Relaxed structures from a DFT study of a free-standing (111) film of 8 cation layers cut from polar orthorhombic (Pca21) ZrO2; polar axis c, in-plane lattice relaxed, with areas as cut, bare

They can include metastable forms, forms that only their symmetry keeps from distorting, and reference structures, such as a clean host or a free molecule. Many lattices were held, and may come from another functional. Learned potentials proposed many of the starting structures, and made any amorphous part.

A film (64 O and 32 Zr atoms), relaxed in r2SCAN+rVV10 with the lattice free:
96
Lattice="7.1449 0.0197 0 3.5742 6.3446 0 0 0 37.2" pbc="T T F"
O 8.781 5.26 7.005
O 4.741 6.244 7.191
O 3.509 2.567 7.299
O 7.069 2.538 7.662
Zr 3.378 4.942 7.938
Zr 1.821 1.575 8.049
Zr 5.157 1.876 8.305
Zr 7.339 4.583 8.277
O 3.533 0.326 8.737
O 5.253 4.034 8.76
O 9.046 3.701 9.02
O 6.383 0.194 9.193
O 1.567 1.386 10.09
O 4.606 2.095 10.206
O 7.191 4.641 10.414
Zr 3.468 0.444 10.94
O 3.405 4.518 11.038
Zr 5.383 3.774 11.126
Zr 7.112 0.292 11.216
Zr 8.849 3.355 11.155
O 6.942 2.336 11.732
O 5.423 5.8 11.832
O 5.156 0.116 11.938
O 2.869 2.038 12.247
O 8.249 4.069 13.034
O 5.123 3.511 13.132
O 7.182 0.274 13.418
Zr 7.023 2.495 13.955
O 3.364 0.141 14.087
Zr 8.923 5.726 14.076
Zr 3.548 2.278 14.24
Zr 5.225 5.416 14.18
O 5.405 1.465 14.802
O 3.341 4.307 14.776
O 1.569 2.086 14.922
O 6.476 4.06 15.228
O 8.683 5.531 16.127
O 4.671 6.043 16.055
O 3.59 2.246 16.429
Zr 3.42 4.479 16.965
Zr 1.758 1.371 17.089
O 6.922 2.144 17.064
Zr 5.212 1.069 17.17
Zr 7.102 4.29 17.23
O 8.952 3.469 17.8
O 6.894 6.309 17.783
O 5.128 4.079 17.91
O 10.036 6.069 18.233
O 1.517 1.178 19.131
O 4.663 1.694 19.057
O 7.144 4.246 19.428
Zr 3.406 0.136 19.963
Zr 5.315 3.372 20.082
O 3.335 4.126 20.055
Zr 8.765 3.079 20.178
Zr 10.658 6.298 20.24
O 6.876 1.969 20.796
O 5.364 5.455 20.8
O 8.684 6.071 20.912
O 2.882 1.711 21.226
O 5.077 3.187 22.131
O 8.22 3.697 22.064
O 3.554 6.228 22.433
Zr 6.957 2.149 22.983
Zr 8.87 5.377 23.088
O 6.89 6.13 23.057
Zr 3.5 1.938 23.224
Zr 5.178 5.06 23.172
O 5.336 1.113 23.785
O 3.281 3.949 23.783
O 1.529 1.697 23.901
O 6.438 3.728 24.239
O 8.653 5.185 25.146
O 4.615 5.659 25.063
O 3.544 1.919 25.426
Zr 1.709 1.005 26.049
O 6.866 1.796 26.029
Zr 3.363 4.119 25.96
Zr 5.144 0.738 26.2
Zr 7.07 3.974 26.259
O 1.752 3.087 26.811
O 6.827 5.98 26.765
O 5.084 3.689 26.932
O 9.995 5.719 27.24
O 1.419 0.818 28.07
O 4.62 1.333 28.076
O 7.101 3.96 28.434
Zr 5.261 3.118 28.995
O 3.243 3.752 29.046
Zr 1.541 2.575 29.099
Zr 6.898 6.188 29.098
Zr 10.463 5.977 29.216
O 6.77 1.781 29.782
O 5.182 5.119 29.783
O 8.64 5.674 29.95
O 2.729 1.39 30.195
